Relaxed structures from a DFT study of F on O's site next to a vacancy of Ge in GeO2 (P42/mnm)

They can include metastable forms and reference structures, such as a clean host or a free molecule. Learned potentials proposed many of the starting structures, and made any amorphous part.

A periodic cell (FGe47O95, charge -2, net moment 1 μB), relaxed in HSE06:
143
Lattice="0 8.8155 8.5845 8.8155 0 -8.5845 0 8.8155 -8.5845" pbc="T T T"
O 7.476 7.456 -14.317
O 7.96 5.264 -12.872
Ge 6.615 6.625 -12.878
O 5.311 7.997 -12.905
O 7.962 9.665 -12.89
Ge 4.342 8.759 -11.463
Ge 8.814 8.812 -11.452
O 7.449 11.856 -11.456
Ge 8.812 4.401 -11.446
O 7.477 7.472 -11.442
O 5.758 10.155 -11.445
Ge 8.764 13.17 -11.442
O 7.971 5.268 -10.013
Ge 6.605 6.613 -10.013
O 5.267 7.962 -10.005
O 3.59 9.703 -10.013
O 7.963 9.669 -10.016
Ge 6.61 11.017 -10.017
O 5.26 12.367 -10.016
O 7.956 14.065 -10.036
O 7.477 3.075 -8.569
O 5.795 5.759 -8.572
O 7.479 7.475 -8.585
Ge 4.469 8.851 -8.599
O 5.775 10.177 -8.575
O 3.067 11.882 -8.58
O 7.47 11.878 -8.592
Ge 4.41 13.224 -8.578
O 3.025 7.624 -8.471
O 7.969 0.85 -7.173
Ge 6.626 2.214 -7.162
O 5.258 3.559 -7.169
O 3.571 5.277 -7.166
Ge 2.125 6.523 -7.213
Ge 6.625 6.614 -7.153
O 0.86 7.97 -7.162
O 5.296 7.978 -7.152
O 3.549 9.658 -7.166
Ge 2.198 11.027 -7.158
Ge 6.606 15.413 -7.154
O 7.984 5.276 -7.142
O 7.965 9.669 -7.141
Ge 6.632 11.038 -7.146
O 5.262 12.373 -7.142
O 7.907 14.039 -7.128
O 5.766 1.356 -5.745
O 3.046 3.074 -5.734
O 7.471 3.061 -5.72
Ge 4.408 4.412 -5.745
O 1.334 5.737 -5.702
O 5.764 5.758 -5.725
O 3.04 7.441 -5.744
O 7.469 7.459 -5.716
Ge 0.003 8.814 -5.747
Ge 4.387 8.781 -5.733
O 1.351 10.169 -5.727
O 5.746 10.165 -5.728
O 3.058 11.864 -5.722
O 7.455 11.867 -5.703
Ge 4.402 13.226 -5.698
Ge 8.806 13.215 -5.717
O 5.742 14.583 -5.714
O 3.591 0.909 -4.324
Ge 2.215 2.21 -4.295
Ge 6.592 2.182 -4.301
O 0.853 3.551 -4.289
O 5.258 3.551 -4.304
O 7.949 5.248 -4.284
O 3.558 5.261 -4.3
Ge 2.205 6.611 -4.308
Ge 6.604 6.609 -4.289
O 5.245 7.947 -4.301
O 0.853 7.963 -4.301
O 3.541 9.65 -4.304
O 7.965 9.663 -4.277
Ge 2.206 11.011 -4.291
Ge 6.594 11.011 -4.287
O 0.844 12.356 -4.286
O 5.25 12.379 -4.273
O 3.534 14.07 -4.278
Ge 2.286 15.516 -4.238
F 1.294 14.516 -2.971
O 3.061 3.075 -2.861
Ge 4.405 4.404 -2.867
O 5.746 5.746 -2.862
O 1.353 5.759 -2.863
O 3.056 7.462 -2.865
O 7.428 7.465 -2.872
Ge 4.406 8.815 -2.865
O 1.343 10.155 -2.864
O 5.741 10.154 -2.878
O 3.056 11.847 -2.868
O 7.465 11.879 -2.877
O 5.783 14.588 -2.869
O 3.097 16.327 -2.933
Ge 4.39 13.259 -2.813
O 0.842 12.361 -1.452
Ge 2.215 2.189 -1.432
O 0.861 3.56 -1.428
O 3.552 5.261 -1.429
Ge 2.205 6.611 -1.43
Ge 6.624 6.606 -1.434
O 0.857 7.96 -1.431
O 5.253 7.956 -1.434
O 3.547 9.663 -1.434
O 7.906 9.726 -1.431
Ge 2.199 11.032 -1.434
Ge 6.61 11.022 -1.432
O 5.309 12.321 -1.431
O 3.619 14.038 -1.416
O 0.779 16.832 -1.438
O 1.351 1.381 0.004
Ge 0.002 4.408 0.003
O 5.746 5.749 -0.006
O 1.353 5.76 0.006
O 7.438 7.449 0.007
O 3.056 7.463 0.002
Ge 0.004 8.818 0.005
Ge 4.413 8.821 -0.003
O 1.343 10.155 -0.006
O 5.753 10.166 0.013
O 3.041 11.851 0.007
Ge 4.389 13.231 -0.04
Ge 0.059 13.281 0.01
O 1.306 14.519 0.076
O 0.868 3.573 1.442
O 3.553 5.259 1.441
Ge 2.203 6.611 1.448
O 0.852 7.962 1.439
O 5.263 7.96 1.424
O 3.552 9.672 1.424
Ge 2.19 11.016 1.431
O 0.813 12.312 1.458
O 3.076 7.486 2.838
Ge 0.024 4.432 2.874
O 1.373 5.781 2.896
Ge 0.003 8.81 2.886
Ge 4.418 8.826 2.852
O 1.361 10.151 2.87
O 0.843 7.947 4.305
O 1.367 10.189 5.714
Ge 0.018 8.806 5.765
Ge 0.012 8.788 8.537

A periodic cell (FGe47O95, charge -3), relaxed in HSE06:
143
Lattice="0 8.8155 8.5845 8.8155 0 -8.5845 0 8.8155 -8.5845" pbc="T T T"
O 7.468 7.458 -14.316
O 7.965 5.269 -12.876
Ge 6.614 6.624 -12.878
O 5.311 7.996 -12.903
O 7.958 9.666 -12.888
Ge 8.812 8.81 -11.453
O 7.482 7.468 -11.446
Ge 4.343 8.752 -11.446
O 5.748 10.156 -11.447
O 7.439 11.847 -11.443
Ge 8.752 13.16 -11.438
O 7.97 5.271 -10.014
Ge 6.591 6.629 -10.013
O 5.294 7.986 -10.015
O 3.578 9.702 -10.015
O 7.96 9.661 -10.016
Ge 6.581 10.99 -9.996
O 5.253 12.369 -10.016
O 7.947 14.06 -10.036
O 7.481 3.074 -8.569
O 5.793 5.764 -8.573
O 7.486 7.468 -8.582
Ge 4.341 8.75 -8.575
Ge 8.813 8.815 -8.579
O 5.748 10.157 -8.568
O 7.462 11.871 -8.59
Ge 4.406 13.222 -8.579
O 3.112 7.521 -8.501
Ge 2.201 6.61 -7.323
O 7.959 0.86 -7.17
Ge 6.623 2.216 -7.159
O 5.267 3.552 -7.17
O 3.573 5.245 -7.159
O 0.836 7.982 -7.159
Ge 6.613 11.022 -7.153
Ge 6.608 15.412 -7.153
O 7.98 5.277 -7.141
Ge 6.612 6.626 -7.149
O 5.322 7.995 -7.122
O 3.587 9.73 -7.122
O 7.967 9.662 -7.138
Ge 2.218 11.021 -7.149
O 5.253 12.376 -7.138
O 7.895 14.035 -7.127
O 5.763 1.356 -5.739
O 3.049 3.062 -5.731
O 7.469 3.062 -5.715
Ge 4.406 4.408 -5.749
O 1.35 5.758 -5.738
O 5.767 5.755 -5.72
O 3.055 7.464 -5.735
O 7.48 7.452 -5.708
Ge 0 8.815 -5.749
Ge 4.388 8.796 -5.729
O 1.347 10.176 -5.72
O 5.76 10.169 -5.71
O 3.044 11.889 -5.708
O 7.462 11.871 -5.71
Ge 4.399 13.228 -5.697
O 5.738 14.585 -5.713
O 3.587 0.904 -4.318
Ge 2.215 2.207 -4.294
Ge 6.59 2.183 -4.293
O 0.86 3.558 -4.292
O 5.257 3.551 -4.304
O 7.944 5.244 -4.281
O 3.559 5.258 -4.304
Ge 2.203 6.612 -4.342
Ge 6.602 6.611 -4.287
O 0.849 7.968 -4.304
O 5.254 7.955 -4.292
O 3.546 9.663 -4.292
O 7.972 9.661 -4.273
Ge 2.202 11.01 -4.287
Ge 6.611 11.02 -4.291
O 0.835 12.353 -4.281
O 5.252 12.38 -4.273
O 3.537 14.07 -4.277
Ge 2.287 15.511 -4.236
F 1.287 14.511 -2.974
O 3.059 3.076 -2.861
Ge 0 4.409 -2.862
Ge 4.401 4.405 -2.869
O 5.744 5.747 -2.861
O 1.354 5.763 -2.874
O 3.055 7.464 -2.874
O 7.431 7.463 -2.869
Ge 4.408 8.816 -2.864
O 1.339 10.152 -2.861
O 5.749 10.158 -2.877
O 3.054 11.84 -2.869
O 7.473 11.882 -2.878
O 5.786 14.585 -2.871
O 3.099 16.323 -2.939
Ge 4.397 13.246 -2.816
O 0.836 12.355 -1.451
Ge 2.22 2.184 -1.428
O 0.862 3.563 -1.43
O 3.55 5.266 -1.432
Ge 2.206 6.614 -1.442
Ge 6.624 6.605 -1.432
O 0.857 7.959 -1.432
O 5.253 7.956 -1.432
O 3.547 9.662 -1.432
O 7.91 9.728 -1.428
Ge 2.197 11.032 -1.432
Ge 6.613 11.022 -1.431
O 5.319 12.319 -1.428
O 3.61 14.006 -1.436
O 0.781 16.834 -1.436
O 1.355 1.386 0.012
O 3.059 3.079 0.003
Ge 0.001 4.41 0.003
O 1.353 5.762 0.002
O 5.741 5.75 -0.005
O 3.056 7.464 -0.001
O 7.434 7.452 0.007
Ge 4.413 8.822 0
O 1.342 10.15 -0.005
O 5.753 10.162 0.013
O 3.043 11.843 0.007
Ge 4.383 13.249 -0.04
Ge 0.058 13.282 0.015
Ge 0.024 17.607 -0.04
O 1.288 14.512 0.079
O 0.869 3.573 1.444
O 3.55 5.264 1.439
Ge 2.202 6.611 1.445
O 0.855 7.959 1.439
O 5.261 7.959 1.426
O 3.551 9.669 1.426
Ge 2.188 11.017 1.431
O 0.811 12.303 1.458
O 3.075 7.484 2.837
Ge 0.021 4.43 2.874
O 1.371 5.78 2.897
Ge 0.004 8.808 2.887
Ge 4.416 8.825 2.858
O 1.361 10.146 2.871
Ge 0.017 13.241 2.86
O 0.846 7.945 4.307
O 1.36 10.195 5.714
Ge 0.021 8.806 5.769

A periodic cell (FGe47O95, charge -2, net moment 1 μB), relaxed in DD-r2SCAN (24.9% exact exchange):
143
Lattice="0 8.7384 8.5328 8.7384 0 -8.5328 0 8.7384 -8.5328" pbc="T T T"
O 7.415 7.393 -14.228
O 7.888 5.221 -12.792
Ge 6.557 6.567 -12.798
O 5.268 7.926 -12.824
O 7.89 9.584 -12.809
Ge 8.735 4.364 -11.374
O 7.414 7.409 -11.37
Ge 4.31 8.688 -11.389
Ge 8.737 8.735 -11.381
O 5.704 10.063 -11.373
O 7.386 11.755 -11.385
Ge 8.69 13.059 -11.37
O 7.891 9.588 -9.953
Ge 6.553 10.922 -9.955
O 5.217 12.256 -9.952
O 7.882 13.945 -9.974
O 7.899 5.225 -9.95
Ge 6.547 6.554 -9.95
O 5.226 7.893 -9.94
O 3.556 9.622 -9.948
O 7.414 3.051 -8.516
O 5.741 5.706 -8.518
O 7.416 7.412 -8.53
Ge 4.43 8.777 -8.545
O 5.724 10.089 -8.52
O 3.042 11.781 -8.526
O 7.409 11.779 -8.537
Ge 4.371 13.109 -8.524
O 3.005 7.546 -8.43
Ge 2.104 6.464 -7.169
O 7.897 0.845 -7.128
Ge 6.568 2.195 -7.116
O 5.214 3.526 -7.123
O 3.537 5.234 -7.119
O 7.911 5.233 -7.096
Ge 6.566 6.556 -7.108
O 0.859 7.898 -7.117
O 5.25 7.906 -7.108
O 3.517 9.578 -7.121
O 7.893 9.589 -7.096
Ge 2.18 10.929 -7.112
Ge 6.573 10.942 -7.099
O 5.219 12.262 -7.096
O 7.833 13.918 -7.081
Ge 6.548 15.279 -7.107
O 5.714 1.342 -5.708
O 3.022 3.05 -5.696
O 7.409 3.038 -5.684
Ge 4.369 4.373 -5.708
O 1.319 5.685 -5.665
O 5.711 5.705 -5.688
O 3.016 7.38 -5.708
O 7.405 7.398 -5.679
Ge 0.003 8.737 -5.711
Ge 4.348 8.708 -5.697
O 1.337 10.078 -5.69
O 5.693 10.073 -5.689
O 3.034 11.764 -5.685
O 7.392 11.765 -5.664
Ge 4.363 13.11 -5.66
Ge 8.728 13.099 -5.68
O 5.688 14.454 -5.675
O 3.558 0.905 -4.294
Ge 2.195 2.19 -4.266
Ge 6.535 2.164 -4.273
O 0.847 3.518 -4.26
O 5.215 3.517 -4.275
O 3.524 5.218 -4.272
O 7.879 5.207 -4.255
Ge 2.186 6.554 -4.281
Ge 6.546 6.552 -4.26
O 0.849 7.891 -4.272
O 5.201 7.876 -4.272
O 3.507 9.569 -4.275
Ge 2.187 10.916 -4.262
Ge 6.537 10.915 -4.256
O 0.84 12.247 -4.257
O 7.892 9.581 -4.248
O 5.206 12.269 -4.243
O 3.499 13.95 -4.249
Ge 2.264 15.379 -4.206
O 7.365 7.404 -2.852
O 5.688 10.063 -2.856
O 7.402 11.778 -2.855
F 1.281 14.387 -2.949
O 3.074 16.19 -2.916
O 3.036 3.051 -2.841
Ge 4.366 4.367 -2.847
O 1.338 5.706 -2.844
O 5.693 5.694 -2.842
O 3.031 7.4 -2.845
Ge 4.367 8.737 -2.845
O 1.329 10.064 -2.844
O 3.032 11.748 -2.848
Ge 4.347 13.147 -2.792
O 5.729 14.458 -2.849
Ge 2.194 2.171 -1.42
O 0.856 3.527 -1.417
O 3.518 5.219 -1.418
Ge 2.185 6.553 -1.419
Ge 6.566 6.55 -1.423
O 0.851 7.888 -1.42
O 5.209 7.884 -1.422
O 3.513 9.581 -1.422
O 7.837 9.64 -1.42
Ge 2.181 10.936 -1.422
Ge 6.551 10.926 -1.42
O 0.836 12.249 -1.442
O 5.261 12.214 -1.419
O 3.581 13.923 -1.403
O 0.777 16.678 -1.427
O 1.337 1.365 0.007
Ge 0.003 4.37 0.006
O 1.338 5.707 0.009
O 5.693 5.697 -0.003
O 3.031 7.401 0.006
O 7.376 7.387 0.011
Ge 0.003 8.741 0.008
Ge 4.373 8.744 0.001
O 1.329 10.064 -0.003
O 5.7 10.074 0.015
O 3.017 11.751 0.01
Ge 4.347 13.119 -0.037
Ge 0.05 13.157 0.012
O 1.287 14.384 0.082
O 0.863 3.538 1.436
O 3.519 5.216 1.435
Ge 2.184 6.554 1.444
O 0.847 7.89 1.433
O 5.218 7.888 1.419
O 3.518 9.59 1.419
Ge 2.171 10.92 1.426
O 0.807 12.2 1.453
O 3.051 7.423 2.827
Ge 4.379 8.749 2.839
Ge 0.023 4.392 2.86
O 1.357 5.727 2.882
Ge 0.002 8.734 2.872
O 1.346 10.058 2.857
O 0.837 7.873 4.281
Ge 0.021 8.725 5.734
O 1.351 10.097 5.682
Ge 0.015 8.708 8.487

A periodic cell (FGe47O95, charge -3), relaxed in DD-r2SCAN (24.9% exact exchange):
143
Lattice="0 8.7384 8.5328 8.7384 0 -8.5328 0 8.7384 -8.5328" pbc="T T T"
O 7.406 7.395 -14.226
O 7.893 5.224 -12.796
Ge 6.556 6.565 -12.797
O 5.268 7.924 -12.822
O 7.886 9.584 -12.807
O 7.42 7.404 -11.374
Ge 4.311 8.681 -11.372
Ge 8.736 8.733 -11.382
O 5.695 10.064 -11.376
O 7.376 11.746 -11.372
Ge 8.678 13.048 -11.365
O 7.898 5.227 -9.951
O 5.253 7.916 -9.952
O 3.546 9.623 -9.952
O 7.888 9.58 -9.952
O 5.21 12.258 -9.952
O 7.874 13.939 -9.973
Ge 6.534 6.568 -9.95
Ge 6.525 10.895 -9.935
O 7.418 3.049 -8.516
O 5.739 5.711 -8.518
O 7.424 7.404 -8.527
Ge 4.31 8.68 -8.522
Ge 8.737 8.737 -8.524
O 5.697 10.067 -8.514
O 7.401 11.77 -8.535
Ge 4.368 13.106 -8.524
O 3.091 7.46 -8.443
Ge 2.182 6.552 -7.278
O 7.888 0.854 -7.124
Ge 6.565 2.196 -7.114
O 5.223 3.519 -7.124
O 3.538 5.203 -7.111
O 7.908 5.233 -7.095
Ge 6.555 6.567 -7.104
O 0.833 7.908 -7.111
O 5.279 7.924 -7.077
O 3.554 9.649 -7.077
O 7.895 9.581 -7.093
Ge 2.197 10.925 -7.104
Ge 6.555 10.925 -7.105
O 5.211 12.265 -7.093
O 7.822 13.914 -7.081
Ge 6.55 15.278 -7.107
O 5.711 1.342 -5.702
O 3.025 3.037 -5.694
O 7.407 3.038 -5.678
Ge 4.367 4.37 -5.712
O 1.335 5.705 -5.701
O 5.715 5.702 -5.683
O 3.031 7.401 -5.698
O 7.418 7.39 -5.671
Ge 0 8.737 -5.712
Ge 4.351 8.721 -5.693
O 1.332 10.084 -5.683
O 5.707 10.077 -5.672
O 3.02 11.787 -5.671
O 7.399 11.769 -5.672
Ge 4.361 13.111 -5.659
O 5.684 14.454 -5.675
O 3.554 0.899 -4.289
Ge 2.195 2.188 -4.264
Ge 6.533 2.165 -4.266
O 0.855 3.524 -4.264
O 5.214 3.517 -4.275
O 3.526 5.215 -4.275
O 7.874 5.202 -4.251
Ge 2.184 6.554 -4.315
Ge 6.545 6.553 -4.258
O 0.845 7.895 -4.275
O 5.211 7.883 -4.264
O 3.513 9.581 -4.264
Ge 2.184 10.915 -4.258
Ge 6.553 10.923 -4.26
O 0.832 12.243 -4.251
O 7.899 9.579 -4.243
O 5.209 12.269 -4.243
O 3.501 13.948 -4.249
Ge 2.265 15.373 -4.203
F 1.274 14.382 -2.952
O 1.34 5.71 -2.854
O 3.031 7.4 -2.854
O 5.697 10.066 -2.855
O 7.41 11.78 -2.855
O 5.732 14.454 -2.851
O 3.077 16.185 -2.922
O 3.034 3.051 -2.841
Ge 0.001 4.371 -2.843
Ge 4.363 4.367 -2.849
O 5.691 5.695 -2.841
O 7.369 7.401 -2.849
Ge 4.369 8.738 -2.845
O 1.326 10.061 -2.841
O 3.031 11.739 -2.849
Ge 4.355 13.133 -2.795
Ge 2.198 2.165 -1.417
O 0.858 3.529 -1.418
O 3.517 5.222 -1.421
Ge 6.566 6.549 -1.42
Ge 2.187 6.556 -1.431
O 0.853 7.887 -1.421
O 5.21 7.883 -1.421
O 3.514 9.579 -1.421
O 7.842 9.641 -1.416
Ge 2.18 10.936 -1.42
Ge 6.555 10.925 -1.419
O 0.831 12.243 -1.441
O 5.271 12.212 -1.416
O 3.571 13.888 -1.425
O 0.78 16.679 -1.425
O 1.341 1.37 0.015
O 3.034 3.055 0.006
Ge 0.002 4.371 0.006
O 1.339 5.709 0.005
O 5.689 5.698 -0.002
O 3.031 7.401 0.002
O 7.372 7.389 0.01
Ge 4.374 8.743 0.003
O 1.328 10.058 -0.002
O 5.7 10.07 0.015
O 3.02 11.742 0.01
Ge 4.339 13.137 -0.038
Ge 0.05 13.159 0.016
Ge 0.029 17.447 -0.038
O 1.271 14.379 0.086
O 0.863 3.539 1.438
O 3.517 5.22 1.434
Ge 2.183 6.553 1.441
O 0.85 7.887 1.434
O 5.217 7.887 1.422
O 3.517 9.587 1.422
Ge 2.17 10.92 1.426
O 0.806 12.192 1.452
O 3.05 7.419 2.826
Ge 4.377 8.747 2.846
Ge 0.016 13.124 2.844
Ge 0.02 4.39 2.86
O 1.355 5.725 2.883
Ge 0.003 8.731 2.874
O 1.346 10.054 2.857
O 0.84 7.871 4.284
Ge 0.025 8.724 5.738
O 1.346 10.102 5.682

A periodic cell (FGe47O95, charge -2, net moment 1 μB), relaxed in r2SCAN:
143
Lattice="0 8.8232 8.6103 8.8232 0 -8.6103 0 8.8232 -8.6103" pbc="T T T"
O 7.482 7.467 -14.358
O 7.969 5.274 -12.912
Ge 6.621 6.629 -12.914
O 5.311 7.997 -12.937
O 7.964 9.676 -12.922
O 7.485 7.477 -11.477
Ge 4.351 8.765 -11.483
Ge 8.821 8.82 -11.483
O 5.749 10.162 -11.477
O 7.448 11.862 -11.478
Ge 8.765 13.178 -11.471
O 7.958 14.078 -10.061
O 7.975 5.276 -10.041
Ge 6.607 6.628 -10.04
O 5.288 7.984 -10.038
O 3.571 9.701 -10.038
O 7.965 9.674 -10.042
Ge 6.594 11.007 -10.032
O 5.261 12.378 -10.042
O 7.486 3.076 -8.595
O 5.792 5.764 -8.599
O 3.099 7.514 -8.562
O 7.487 7.478 -8.604
Ge 4.385 8.797 -8.605
O 5.755 10.168 -8.594
O 7.471 11.884 -8.613
Ge 4.411 13.236 -8.602
Ge 2.182 6.595 -7.293
O 7.97 0.857 -7.187
Ge 6.629 2.218 -7.178
O 5.267 3.56 -7.187
O 3.569 5.269 -7.186
O 7.985 5.282 -7.161
Ge 6.624 6.623 -7.17
O 0.856 7.982 -7.186
O 5.3 7.984 -7.157
O 3.57 9.713 -7.158
O 7.971 9.676 -7.16
Ge 2.21 11.037 -7.17
Ge 6.622 11.035 -7.169
O 5.263 12.384 -7.16
O 7.913 14.057 -7.151
Ge 6.613 15.431 -7.173
O 5.766 1.356 -5.754
Ge 4.411 4.415 -5.758
O 3.053 7.466 -5.755
Ge 0.002 8.824 -5.759
O 3.053 3.072 -5.748
O 7.476 3.066 -5.732
O 1.347 5.76 -5.748
O 5.768 5.761 -5.737
O 7.48 7.466 -5.727
Ge 4.392 8.805 -5.742
O 1.348 10.181 -5.737
O 5.759 10.173 -5.731
O 3.053 11.893 -5.727
O 7.468 11.882 -5.725
Ge 4.405 13.239 -5.714
O 5.746 14.596 -5.729
O 3.584 0.901 -4.327
Ge 2.216 2.211 -4.304
Ge 6.597 2.187 -4.306
O 0.86 3.559 -4.302
O 5.263 3.554 -4.312
O 3.56 5.266 -4.312
O 7.953 5.254 -4.291
Ge 2.205 6.618 -4.339
Ge 6.61 6.618 -4.297
O 0.853 7.973 -4.313
O 5.259 7.96 -4.304
O 3.547 9.672 -4.304
O 7.977 9.672 -4.285
Ge 2.205 11.024 -4.298
Ge 6.613 11.027 -4.299
O 0.841 12.366 -4.291
O 5.258 12.39 -4.285
O 3.538 14.086 -4.286
Ge 2.285 15.521 -4.248
F 1.293 14.53 -2.968
O 3.064 3.075 -2.866
Ge -0.001 4.413 -2.868
Ge 4.407 4.411 -2.873
O 1.353 5.766 -2.876
O 5.752 5.755 -2.867
O 3.059 7.472 -2.877
O 7.449 7.472 -2.87
Ge 4.411 8.824 -2.87
O 1.342 10.165 -2.867
O 5.753 10.166 -2.881
O 3.059 11.862 -2.87
O 7.478 11.892 -2.88
O 5.782 14.597 -2.872
O 3.094 16.33 -2.925
Ge 4.399 13.262 -2.826
O 0.842 12.371 -1.451
Ge 2.215 2.196 -1.43
O 0.863 3.565 -1.431
O 3.554 5.271 -1.433
Ge 2.207 6.621 -1.439
Ge 6.627 6.614 -1.434
O 0.858 7.967 -1.433
O 5.261 7.964 -1.434
O 3.55 9.674 -1.434
O 7.924 9.728 -1.431
Ge 2.201 11.04 -1.433
Ge 6.618 11.031 -1.433
O 5.314 12.337 -1.431
O 3.593 14.04 -1.428
O 0.803 16.83 -1.429
O 1.351 1.383 0.011
O 3.065 3.077 0.006
Ge 0.002 4.415 0.006
O 1.353 5.766 0.006
O 5.751 5.756 -0.002
O 3.06 7.473 0.003
O 7.451 7.463 0.007
Ge 0 8.824 0.008
Ge 4.416 8.829 0.001
O 1.343 10.164 -0.002
O 5.759 10.173 0.014
O 3.05 11.864 0.007
Ge 0.043 13.28 0.013
Ge 4.395 13.251 -0.035
O 1.297 14.535 0.064
O 0.869 3.575 1.45
O 3.554 5.269 1.447
O 0.855 7.967 1.447
O 5.269 7.968 1.433
O 3.554 9.682 1.433
Ge 2.195 11.026 1.438
Ge 2.205 6.618 1.453
O 0.82 12.326 1.459
Ge 0.021 4.434 2.886
O 1.37 5.784 2.909
O 3.078 7.492 2.852
Ge 0.003 8.819 2.896
Ge 4.419 8.833 2.867
O 1.36 10.159 2.882
Ge 0.008 13.244 2.873
O 0.85 7.951 4.325
O 1.361 10.196 5.738
Ge 0.025 8.813 5.785
Ge 0.015 8.808 8.575

A periodic cell (FGe47O95, charge -3), relaxed in r2SCAN:
143
Lattice="0 8.8232 8.6103 8.8232 0 -8.6103 0 8.8232 -8.6103" pbc="T T T"
O 7.476 7.465 -14.356
O 7.971 5.274 -12.912
Ge 6.62 6.629 -12.914
O 5.316 8.001 -12.938
O 7.964 9.676 -12.924
Ge 6.597 11.009 -12.913
O 7.49 7.475 -11.478
Ge 4.347 8.759 -11.477
Ge 8.82 8.817 -11.485
O 5.751 10.163 -11.478
O 7.447 11.859 -11.475
Ge 8.763 13.175 -11.468
O 7.953 14.074 -10.063
O 7.975 5.277 -10.041
Ge 6.597 6.634 -10.04
O 5.3 7.993 -10.042
O 3.581 9.712 -10.042
O 7.967 9.671 -10.043
Ge 6.587 11 -10.024
O 5.259 12.379 -10.043
O 7.489 3.078 -8.592
O 5.796 5.768 -8.596
O 7.494 7.475 -8.604
Ge 4.344 8.757 -8.598
Ge 8.821 8.822 -8.601
O 5.752 10.164 -8.591
O 7.471 11.884 -8.613
Ge 4.41 13.233 -8.601
O 3.112 7.524 -8.537
Ge 2.203 6.615 -7.346
O 7.965 0.861 -7.189
Ge 6.629 2.218 -7.178
O 5.272 3.554 -7.189
O 3.574 5.252 -7.179
O 7.986 5.283 -7.159
Ge 6.618 6.631 -7.168
O 0.84 7.986 -7.179
O 7.973 9.672 -7.157
Ge 2.219 11.031 -7.168
Ge 6.619 11.031 -7.172
O 5.26 12.385 -7.157
Ge 6.614 15.426 -7.172
O 5.326 8 -7.142
O 3.588 9.739 -7.142
O 7.902 14.049 -7.146
O 5.767 1.356 -5.753
Ge 4.41 4.412 -5.765
O 1.35 5.762 -5.755
O 3.059 7.471 -5.752
Ge 0 8.822 -5.765
O 3.053 3.065 -5.746
O 7.477 3.066 -5.729
O 5.771 5.759 -5.735
O 7.488 7.46 -5.722
Ge 4.393 8.805 -5.744
O 1.347 10.184 -5.735
O 5.764 10.176 -5.724
O 3.048 11.9 -5.722
O 7.47 11.882 -5.724
Ge 4.403 13.239 -5.71
O 5.741 14.596 -5.727
Ge 2.205 6.617 -4.355
O 3.589 0.905 -4.328
Ge 2.217 2.209 -4.303
O 0.862 3.56 -4.302
O 5.264 3.553 -4.313
O 3.561 5.264 -4.315
O 7.952 5.251 -4.289
Ge 6.608 6.617 -4.297
O 0.852 7.973 -4.315
O 5.26 7.961 -4.302
O 3.549 9.673 -4.302
O 7.978 9.67 -4.282
Ge 2.205 11.02 -4.297
Ge 6.617 11.029 -4.301
O 0.839 12.364 -4.289
O 5.258 12.39 -4.282
O 3.537 14.083 -4.285
Ge 2.289 15.525 -4.24
F 1.292 14.527 -2.968
O 3.063 3.079 -2.867
Ge 0.001 4.413 -2.868
Ge 4.405 4.409 -2.875
O 1.354 5.766 -2.88
O 5.748 5.752 -2.866
O 3.059 7.471 -2.88
O 7.439 7.471 -2.874
Ge 4.411 8.824 -2.87
O 1.34 10.16 -2.866
O 5.754 10.166 -2.882
O 3.059 11.851 -2.874
O 7.481 11.893 -2.883
O 5.789 14.596 -2.876
O 3.098 16.334 -2.933
Ge 4.398 13.259 -2.819
O 0.839 12.365 -1.453
Ge 2.221 2.186 -1.43
O 0.865 3.564 -1.431
O 3.553 5.272 -1.434
Ge 2.208 6.62 -1.444
Ge 6.63 6.611 -1.433
O 0.859 7.965 -1.434
O 5.26 7.962 -1.434
O 3.549 9.672 -1.434
O 7.918 9.735 -1.429
Ge 2.199 11.042 -1.433
Ge 6.619 11.031 -1.432
O 5.323 12.33 -1.429
O 3.605 14.026 -1.438
O 0.79 16.84 -1.438
O 1.355 1.385 0.014
O 3.063 3.083 0.006
Ge 0.001 4.414 0.006
O 1.354 5.766 0.005
O 5.746 5.754 -0.002
O 3.06 7.472 0.002
O 7.444 7.459 0.01
Ge 4.417 8.829 0.003
O 1.342 10.158 -0.002
O 5.758 10.17 0.016
O 3.047 11.856 0.01
Ge 0.059 13.294 0.017
Ge 4.384 13.263 -0.039
Ge 0.028 17.619 -0.039
O 1.293 14.528 0.069
O 3.553 5.27 1.447
O 0.857 7.965 1.447
O 5.267 7.965 1.434
O 3.553 9.679 1.434
Ge 2.191 11.026 1.439
O 0.871 3.575 1.451
Ge 2.204 6.617 1.454
O 0.814 12.314 1.464
Ge 0.021 4.433 2.886
O 1.371 5.783 2.91
O 3.079 7.491 2.852
Ge 0.004 8.815 2.9
Ge 4.421 8.833 2.87
O 1.361 10.153 2.883
Ge 0.016 13.252 2.871
O 0.848 7.949 4.325
O 1.361 10.201 5.734
Ge 0.024 8.81 5.791
